Relaxed structures from a DFT study of HCl adsorbed on TiN(111), with a full layer of F in the places of the next N

They can include metastable forms and reference structures, such as a clean host or a free molecule. Learned potentials proposed many of the starting structures, and made any amorphous part.

A slab (ClF12HN36O12Ti48), relaxed in r2SCAN+rVV10 with the first 48 atoms held:
110
Lattice="10.3475 0 0 -5.1737 8.9612 0 0 0 26" pbc="T T F"
O 1.725 0 5
O 6.898 0 5
O -0.862 1.494 5
O 4.311 1.494 5
O 1.725 2.987 5
O 6.898 2.987 5
O -0.862 4.481 5
O 4.311 4.481 5
O -3.449 5.974 5
O 1.725 5.974 5
O -0.862 7.468 5
O 4.311 7.468 5
Ti 3.449 0 5.95
Ti 8.623 0 5.95
Ti 0.862 1.494 5.95
Ti 6.036 1.494 5.95
Ti -1.725 2.987 5.95
Ti 3.449 2.987 5.95
Ti 0.862 4.481 5.95
Ti 6.036 4.481 5.95
Ti -1.725 5.974 5.95
Ti 3.449 5.974 5.95
Ti -4.311 7.468 5.95
Ti 0.862 7.468 5.95
N 0 0 7.17
N 5.174 0 7.17
N 2.587 1.494 7.17
N 7.761 1.494 7.17
N 0 2.987 7.17
N 5.174 2.987 7.17
N -2.587 4.481 7.17
N 2.587 4.481 7.17
N 0 5.974 7.17
N 5.174 5.974 7.17
N -2.587 7.468 7.17
N 2.587 7.468 7.17
Ti 1.725 0 8.389
Ti 6.898 0 8.389
Ti -0.862 1.494 8.389
Ti 4.311 1.494 8.389
Ti 1.725 2.987 8.389
Ti 6.898 2.987 8.389
Ti -0.862 4.481 8.389
Ti 4.311 4.481 8.389
Ti -3.449 5.974 8.389
Ti 1.725 5.974 8.389
Ti -0.862 7.468 8.389
Ti 4.311 7.468 8.389
N 3.455 0.001 9.625
N 8.625 0.005 9.635
N 0.86 1.499 9.625
N 6.036 1.494 9.617
N -1.719 2.988 9.625
N 3.451 2.991 9.635
N 0.863 4.481 9.617
N 6.034 4.487 9.625
N -1.722 5.979 9.635
N 3.455 5.975 9.625
N -4.311 7.468 9.617
N 0.86 7.474 9.625
Ti 5.182 0.015 10.873
Ti 2.579 1.481 10.867
Ti 7.747 1.507 10.872
Ti 0.008 3.002 10.873
Ti 5.192 2.982 10.872
Ti 2.573 4.494 10.872
Ti 7.753 4.468 10.867
Ti 0.019 5.969 10.872
Ti 5.182 5.989 10.872
Ti -2.601 7.481 10.873
Ti 2.579 7.455 10.867
Ti -5.155 8.955 10.873
N 1.725 0 12.028
N 6.898 2.983 12.029
N 1.721 5.972 12.029
N 6.886 0.006 12.095
N -0.857 1.504 12.114
N 4.321 1.487 12.095
N 1.714 2.992 12.095
N -0.851 4.473 12.095
N 4.318 4.492 12.115
N 6.886 5.98 12.098
N -0.856 7.477 12.115
N 4.323 7.46 12.098
Ti 3.385 0.024 13.182
Ti 0.915 1.45 13.182
Ti 6.064 1.544 13.178
Ti 3.437 2.966 13.171
Ti 8.559 3.013 13.182
Ti 6.092 4.433 13.177
Ti 0.891 4.53 13.178
Ti -1.736 5.952 13.172
Ti 3.38 5.999 13.177
Ti 0.916 7.425 13.182
Ti -4.278 7.524 13.177
Ti 3.435 8.94 13.172
F 5.177 0.005 14.351
F 10.325 0.013 14.427
F 7.778 1.484 14.432
F 0.003 2.992 14.351
F 5.156 3.002 14.435
F 2.609 4.473 14.435
F -0.018 5.985 14.432
F 5.174 5.974 14.37
F -2.564 7.454 14.428
F 2.6 1.517 14.477
F -2.58 4.503 14.481
F 2.603 7.485 14.482
H 5.453 6.468 16.393
Cl 5.878 7.253 17.314

A slab (ClF12HN36O12Ti48), relaxed in r2SCAN+rVV10 with the first 48 atoms held:
110
Lattice="10.3475 0 0 -5.1737 8.9612 0 0 0 26" pbc="T T F"
O 1.725 0 5
O 6.898 0 5
O -0.862 1.494 5
O 4.311 1.494 5
O 1.725 2.987 5
O 6.898 2.987 5
O -0.862 4.481 5
O 4.311 4.481 5
O -3.449 5.974 5
O 1.725 5.974 5
O -0.862 7.468 5
O 4.311 7.468 5
Ti 3.449 0 5.95
Ti 8.623 0 5.95
Ti 0.862 1.494 5.95
Ti 6.036 1.494 5.95
Ti -1.725 2.987 5.95
Ti 3.449 2.987 5.95
Ti 0.862 4.481 5.95
Ti 6.036 4.481 5.95
Ti -1.725 5.974 5.95
Ti 3.449 5.974 5.95
Ti -4.311 7.468 5.95
Ti 0.862 7.468 5.95
N 0 0 7.17
N 5.174 0 7.17
N 2.587 1.494 7.17
N 7.761 1.494 7.17
N 0 2.987 7.17
N 5.174 2.987 7.17
N -2.587 4.481 7.17
N 2.587 4.481 7.17
N 0 5.974 7.17
N 5.174 5.974 7.17
N -2.587 7.468 7.17
N 2.587 7.468 7.17
Ti 1.725 0 8.389
Ti 6.898 0 8.389
Ti -0.862 1.494 8.389
Ti 4.311 1.494 8.389
Ti 1.725 2.987 8.389
Ti 6.898 2.987 8.389
Ti -0.862 4.481 8.389
Ti 4.311 4.481 8.389
Ti -3.449 5.974 8.389
Ti 1.725 5.974 8.389
Ti -0.862 7.468 8.389
Ti 4.311 7.468 8.389
N 3.455 0.001 9.625
N 8.625 0.005 9.635
N 0.86 1.5 9.625
N 6.036 1.494 9.617
N -1.719 2.988 9.625
N 3.452 2.992 9.635
N 0.863 4.481 9.617
N 6.034 4.487 9.625
N -1.722 5.979 9.635
N 3.455 5.975 9.625
N -4.311 7.468 9.617
N 0.86 7.474 9.625
Ti 5.182 0.015 10.872
Ti 2.58 1.48 10.868
Ti 7.748 1.507 10.872
Ti 0.007 3.002 10.873
Ti 5.192 2.982 10.873
Ti 2.573 4.494 10.872
Ti 7.753 4.468 10.867
Ti 0.018 5.969 10.873
Ti 5.181 5.99 10.873
Ti -2.6 7.482 10.872
Ti 2.581 7.454 10.868
Ti -5.155 8.956 10.87
N 6.897 2.984 12.033
N 1.723 5.972 12.033
N -3.45 8.959 12.033
N 6.887 0.006 12.094
N -0.857 1.504 12.115
N 4.322 1.487 12.093
N 1.714 2.994 12.095
N -0.851 4.475 12.093
N 4.317 4.49 12.114
N 6.888 5.981 12.095
N -0.857 7.478 12.114
N 4.322 7.461 12.094
Ti 3.389 0.026 13.18
Ti 0.916 1.455 13.177
Ti 6.061 1.543 13.179
Ti 3.438 2.965 13.172
Ti 8.561 3.015 13.181
Ti 6.089 4.439 13.181
Ti 0.889 4.53 13.179
Ti -1.735 5.951 13.172
Ti 3.388 5.998 13.18
Ti 0.914 7.426 13.182
Ti -4.285 7.515 13.175
Ti 3.434 8.939 13.168
F 5.175 0.005 14.353
F 7.782 1.485 14.424
F 0.004 2.989 14.354
F 5.155 3 14.433
F 2.605 4.47 14.43
F -0.018 5.986 14.433
F 5.177 5.982 14.354
F -2.571 7.459 14.431
F 10.331 0.013 14.456
F 2.595 1.513 14.479
F -2.576 4.503 14.479
F 2.602 7.488 14.474
H 9.659 0.092 16.435
Cl 8.829 0.143 17.411

A slab (ClF12HN36O12Ti48), relaxed in r2SCAN+rVV10 with the first 48 atoms held:
110
Lattice="10.3475 0 0 -5.1737 8.9612 0 0 0 26" pbc="T T F"
O 1.725 0 5
O 6.898 0 5
O -0.862 1.494 5
O 4.311 1.494 5
O 1.725 2.987 5
O 6.898 2.987 5
O -0.862 4.481 5
O 4.311 4.481 5
O -3.449 5.974 5
O 1.725 5.974 5
O -0.862 7.468 5
O 4.311 7.468 5
Ti 3.449 0 5.95
Ti 8.623 0 5.95
Ti 0.862 1.494 5.95
Ti 6.036 1.494 5.95
Ti -1.725 2.987 5.95
Ti 3.449 2.987 5.95
Ti 0.862 4.481 5.95
Ti 6.036 4.481 5.95
Ti -1.725 5.974 5.95
Ti 3.449 5.974 5.95
Ti -4.311 7.468 5.95
Ti 0.862 7.468 5.95
N 0 0 7.17
N 5.174 0 7.17
N 2.587 1.494 7.17
N 7.761 1.494 7.17
N 0 2.987 7.17
N 5.174 2.987 7.17
N -2.587 4.481 7.17
N 2.587 4.481 7.17
N 0 5.974 7.17
N 5.174 5.974 7.17
N -2.587 7.468 7.17
N 2.587 7.468 7.17
Ti 1.725 0 8.389
Ti 6.898 0 8.389
Ti -0.862 1.494 8.389
Ti 4.311 1.494 8.389
Ti 1.725 2.987 8.389
Ti 6.898 2.987 8.389
Ti -0.862 4.481 8.389
Ti 4.311 4.481 8.389
Ti -3.449 5.974 8.389
Ti 1.725 5.974 8.389
Ti -0.862 7.468 8.389
Ti 4.311 7.468 8.389
N 3.447 0.006 9.625
N 8.623 0.001 9.617
N 0.868 1.495 9.625
N 6.039 1.498 9.635
N -1.727 2.993 9.625
N 3.45 2.988 9.617
N 0.865 4.485 9.635
N 6.042 4.481 9.625
N -1.724 5.975 9.617
N 3.447 5.98 9.625
N -4.309 7.473 9.635
N 0.868 7.469 9.625
Ti 10.333 0.014 10.873
Ti 2.595 1.509 10.872
Ti 7.779 1.488 10.872
Ti -0.007 2.974 10.868
Ti 5.159 3.001 10.872
Ti -2.579 4.496 10.873
Ti 2.605 4.474 10.872
Ti -0.014 5.988 10.871
Ti 5.167 5.961 10.865
Ti -2.568 7.461 10.872
Ti 2.595 7.484 10.873
Ti -0.007 8.948 10.868
N 9.484 1.491 12.032
N 4.31 4.478 12.031
N -0.863 7.465 12.031
N 1.73 0.01 12.114
N 4.3 1.5 12.096
N 1.735 2.981 12.094
N 6.903 2.998 12.116
N -0.873 4.487 12.096
N -3.438 5.967 12.092
N 1.731 5.984 12.114
N 4.3 7.475 12.096
N 1.735 8.954 12.094
Ti 8.648 0.052 13.181
Ti 0.799 1.522 13.181
Ti 6.025 1.47 13.173
Ti -1.671 2.944 13.182
Ti 3.475 3.037 13.178
Ti 0.851 4.458 13.173
Ti 5.973 4.508 13.18
Ti 3.501 5.932 13.178
Ti -1.697 6.025 13.178
Ti 6.027 7.446 13.167
Ti 0.799 7.494 13.182
Ti -1.671 8.919 13.181
F 2.587 7.469 14.345
F 2.59 1.499 14.352
F 7.74 1.508 14.434
F 5.192 2.979 14.431
F -2.586 4.487 14.353
F 2.571 4.494 14.435
F 0.018 5.964 14.43
F -2.609 7.478 14.435
F -5.149 8.947 14.425
F 5.184 0.022 14.48
F 0.012 3.01 14.48
F 5.186 6 14.506
H 4.749 6.709 16.441
Cl 4.186 7.42 17.347

A slab (ClF12HN36O12Ti48), relaxed in r2SCAN+rVV10 with the first 48 atoms held:
110
Lattice="10.3475 0 0 -5.1737 8.9612 0 0 0 26" pbc="T T F"
O 1.725 0 5
O 6.898 0 5
O -0.862 1.494 5
O 4.311 1.494 5
O 1.725 2.987 5
O 6.898 2.987 5
O -0.862 4.481 5
O 4.311 4.481 5
O -3.449 5.974 5
O 1.725 5.974 5
O -0.862 7.468 5
O 4.311 7.468 5
Ti 3.449 0 5.95
Ti 8.623 0 5.95
Ti 0.862 1.494 5.95
Ti 6.036 1.494 5.95
Ti -1.725 2.987 5.95
Ti 3.449 2.987 5.95
Ti 0.862 4.481 5.95
Ti 6.036 4.481 5.95
Ti -1.725 5.974 5.95
Ti 3.449 5.974 5.95
Ti -4.311 7.468 5.95
Ti 0.862 7.468 5.95
N 0 0 7.17
N 5.174 0 7.17
N 2.587 1.494 7.17
N 7.761 1.494 7.17
N 0 2.987 7.17
N 5.174 2.987 7.17
N -2.587 4.481 7.17
N 2.587 4.481 7.17
N 0 5.974 7.17
N 5.174 5.974 7.17
N -2.587 7.468 7.17
N 2.587 7.468 7.17
Ti 1.725 0 8.389
Ti 6.898 0 8.389
Ti -0.862 1.494 8.389
Ti 4.311 1.494 8.389
Ti 1.725 2.987 8.389
Ti 6.898 2.987 8.389
Ti -0.862 4.481 8.389
Ti 4.311 4.481 8.389
Ti -3.449 5.974 8.389
Ti 1.725 5.974 8.389
Ti -0.862 7.468 8.389
Ti 4.311 7.468 8.389
N 3.455 0.001 9.625
N 8.625 0.004 9.635
N 0.86 1.5 9.625
N 6.036 1.494 9.617
N -1.718 2.988 9.625
N 3.452 2.992 9.635
N 0.863 4.481 9.617
N 6.034 4.487 9.625
N -1.722 5.979 9.635
N 3.455 5.976 9.625
N -4.311 7.468 9.617
N 0.86 7.474 9.625
Ti 5.182 0.015 10.873
Ti 2.579 1.481 10.867
Ti 7.747 1.507 10.872
Ti 0.008 3.002 10.873
Ti 5.192 2.982 10.872
Ti 2.573 4.494 10.872
Ti 7.753 4.468 10.867
Ti 0.019 5.969 10.872
Ti 5.182 5.989 10.873
Ti -2.6 7.481 10.872
Ti 2.579 7.455 10.868
Ti -5.156 8.956 10.872
N 6.894 2.985 12.029
N 1.725 5.974 12.03
N -3.449 8.956 12.029
N 6.888 0.006 12.095
N -0.856 1.504 12.116
N 4.322 1.487 12.094
N 1.713 2.994 12.097
N -0.851 4.474 12.097
N 4.318 4.49 12.115
N 6.887 5.98 12.095
N -0.857 7.478 12.115
N 4.322 7.461 12.095
Ti 3.386 0.027 13.182
Ti 0.919 1.446 13.177
Ti 6.064 1.543 13.179
Ti 3.437 2.966 13.172
Ti 8.553 3.013 13.177
Ti 6.091 4.439 13.182
Ti 0.895 4.537 13.175
Ti -1.737 5.953 13.172
Ti 3.387 5.999 13.181
Ti 0.915 7.426 13.181
Ti -4.283 7.517 13.178
Ti 3.437 8.94 13.174
F 5.176 0.005 14.351
F 10.333 0.013 14.428
F 7.779 1.487 14.428
F 0.005 2.995 14.372
F 5.155 2.999 14.431
F 2.603 4.47 14.434
F -0.018 5.983 14.434
F 5.177 5.979 14.351
F -2.567 7.458 14.431
F 2.594 1.517 14.481
F -2.571 4.499 14.481
F 2.598 7.488 14.478
H -0.299 2.474 16.334
Cl -0.706 1.815 17.357

A slab (ClF12HN36O12Ti48), relaxed in rev-vdW-DF2 with the first 48 atoms held:
110
Lattice="10.362 0 0 -5.181 8.9737 0 0 0 26.0364" pbc="T T F"
O 1.727 0 5.007
O 6.908 0 5.007
O -0.863 1.496 5.007
O 4.317 1.496 5.007
O 1.727 2.991 5.007
O 6.908 2.991 5.007
O -0.863 4.487 5.007
O 4.317 4.487 5.007
O -3.454 5.982 5.007
O 1.727 5.982 5.007
O -0.863 7.479 5.007
O 4.317 7.479 5.007
Ti 3.454 0 5.958
Ti 8.635 0 5.958
Ti 0.863 1.496 5.958
Ti 6.045 1.496 5.958
Ti -1.727 2.991 5.958
Ti 3.454 2.991 5.958
Ti 0.863 4.487 5.958
Ti 6.045 4.487 5.958
Ti -1.727 5.982 5.958
Ti 3.454 5.982 5.958
Ti -4.317 7.479 5.958
Ti 0.863 7.479 5.958
N 0 0 7.18
N 5.181 0 7.18
N 2.591 1.496 7.18
N 7.772 1.496 7.18
N 0 2.991 7.18
N 5.181 2.991 7.18
N -2.591 4.487 7.18
N 2.591 4.487 7.18
N 0 5.982 7.18
N 5.181 5.982 7.18
N -2.591 7.479 7.18
N 2.591 7.479 7.18
Ti 1.727 0 8.401
Ti 6.908 0 8.401
Ti -0.863 1.496 8.401
Ti 4.317 1.496 8.401
Ti 1.727 2.991 8.401
Ti 6.908 2.991 8.401
Ti -0.863 4.487 8.401
Ti 4.317 4.487 8.401
Ti -3.454 5.982 8.401
Ti 1.727 5.982 8.401
Ti -0.863 7.479 8.401
Ti 4.317 7.479 8.401
N 3.459 0.001 9.639
N 8.637 0.004 9.647
N 0.862 1.501 9.639
N 6.045 1.496 9.633
N -1.722 2.992 9.639
N 3.456 2.995 9.647
N 0.864 4.487 9.633
N 6.043 4.492 9.639
N -1.725 5.987 9.647
N 3.459 5.984 9.639
N -4.317 7.479 9.633
N 0.862 7.483 9.639
Ti 5.188 0.012 10.886
Ti 2.585 1.486 10.881
Ti 7.76 1.506 10.885
Ti 0.007 3.003 10.887
Ti 5.195 2.987 10.884
Ti 2.58 4.498 10.884
Ti 7.766 4.477 10.88
Ti 0.015 5.978 10.885
Ti 5.188 5.995 10.886
Ti -2.602 7.489 10.885
Ti 2.585 7.468 10.88
Ti -5.166 8.969 10.885
N 1.727 0.001 12.057
N 6.899 0.005 12.109
N -0.859 1.504 12.127
N 4.326 1.491 12.109
N 1.719 2.996 12.109
N 6.908 2.989 12.057
N -0.855 4.481 12.108
N 4.322 4.496 12.127
N 1.724 5.981 12.057
N 6.899 5.987 12.111
N -0.859 7.486 12.127
N 4.326 7.473 12.11
Ti 3.404 0.02 13.198
Ti 0.906 1.462 13.198
Ti 6.066 1.535 13.196
Ti 3.444 2.973 13.192
Ti 8.585 3.012 13.198
Ti 6.09 4.449 13.194
Ti 0.886 4.526 13.196
Ti -1.736 5.964 13.192
Ti 3.398 6.003 13.194
Ti 0.906 7.445 13.198
Ti -4.292 7.524 13.193
Ti 3.443 8.956 13.192
F 5.184 0.005 14.398
F 0.002 2.996 14.398
F 5.181 5.983 14.417
F 10.347 0.01 14.46
F 2.599 1.512 14.499
F 7.786 1.49 14.463
F 5.169 3.005 14.466
F -2.587 4.503 14.502
F 2.608 4.483 14.465
F -0.013 5.992 14.463
F -2.575 7.47 14.459
F 2.602 7.489 14.502
H 5.456 6.422 16.481
Cl 5.875 7.117 17.488

A slab (ClF12HN36O12Ti48), relaxed in vdW-DF2 with the first 48 atoms held:
110
Lattice="10.6041 0 0 -5.3021 9.1834 0 0 0 26.6448" pbc="T T F"
O 1.768 0 5.124
O 7.069 0 5.124
O -0.883 1.531 5.124
O 4.418 1.531 5.124
O 1.768 3.061 5.124
O 7.069 3.061 5.124
O -0.883 4.592 5.124
O 4.418 4.592 5.124
O -3.535 6.122 5.124
O 1.768 6.122 5.124
O -0.883 7.653 5.124
O 4.418 7.653 5.124
Ti 3.534 0 6.098
Ti 8.837 0 6.098
Ti 0.883 1.531 6.098
Ti 6.186 1.531 6.098
Ti -1.768 3.061 6.098
Ti 3.534 3.061 6.098
Ti 0.883 4.592 6.098
Ti 6.186 4.592 6.098
Ti -1.768 6.122 6.098
Ti 3.534 6.122 6.098
Ti -4.418 7.653 6.098
Ti 0.883 7.653 6.098
N 0 0 7.348
N 5.302 0 7.348
N 2.651 1.531 7.348
N 7.953 1.531 7.348
N 0 3.061 7.348
N 5.302 3.061 7.348
N -2.651 4.592 7.348
N 2.651 4.592 7.348
N 0 6.122 7.348
N 5.302 6.122 7.348
N -2.651 7.653 7.348
N 2.651 7.653 7.348
Ti 1.768 0 8.597
Ti 7.069 0 8.597
Ti -0.883 1.531 8.597
Ti 4.418 1.531 8.597
Ti 1.768 3.061 8.597
Ti 7.069 3.061 8.597
Ti -0.883 4.592 8.597
Ti 4.418 4.592 8.597
Ti -3.535 6.122 8.597
Ti 1.768 6.122 8.597
Ti -0.883 7.653 8.597
Ti 4.418 7.653 8.597
N 3.539 0.001 9.861
N 8.839 0.004 9.868
N 0.882 1.535 9.861
N 6.186 1.531 9.856
N -1.763 3.062 9.861
N 3.536 3.064 9.868
N 0.884 4.592 9.856
N 6.184 4.596 9.861
N -1.765 6.126 9.868
N 3.539 6.123 9.861
N -4.418 7.654 9.856
N 0.882 7.657 9.861
Ti 5.308 0.011 11.139
Ti 2.646 1.521 11.135
Ti 7.942 1.541 11.138
Ti 0.006 3.072 11.139
Ti 5.316 3.058 11.136
Ti 2.641 4.602 11.136
Ti 7.948 4.583 11.133
Ti 0.014 6.118 11.138
Ti 5.308 6.133 11.139
Ti 2.646 7.644 11.133
Ti -2.662 7.662 11.137
Ti -5.288 9.179 11.137
N 1.768 0 12.354
N 7.063 0.004 12.391
N -0.881 1.537 12.407
N 4.425 1.528 12.391
N 1.761 3.065 12.391
N 7.069 3.058 12.354
N -0.877 4.588 12.391
N 4.422 4.598 12.407
N 1.765 6.121 12.354
N 7.063 6.127 12.392
N 4.425 7.649 12.393
N -0.88 7.658 12.407
Ti 3.496 0.017 13.502
Ti 0.918 1.506 13.502
Ti 6.202 1.56 13.5
Ti 3.526 3.045 13.496
Ti 8.798 3.08 13.501
Ti 0.901 4.62 13.5
Ti 6.224 4.562 13.496
Ti -1.776 6.106 13.496
Ti 3.49 6.14 13.496
Ti 0.92 7.629 13.502
Ti -4.398 7.689 13.496
Ti 3.525 9.167 13.496
F 5.304 0.003 14.72
F 0.001 3.065 14.72
F 5.301 6.12 14.737
F 10.592 0.009 14.765
F 2.658 1.543 14.802
F 7.964 1.527 14.769
F 5.294 3.072 14.772
F -2.649 4.604 14.806
F 2.665 4.59 14.772
F -0.009 6.13 14.769
F -2.637 7.647 14.764
F 2.661 7.661 14.806
H 5.601 6.622 16.832
Cl 6.059 7.39 17.762
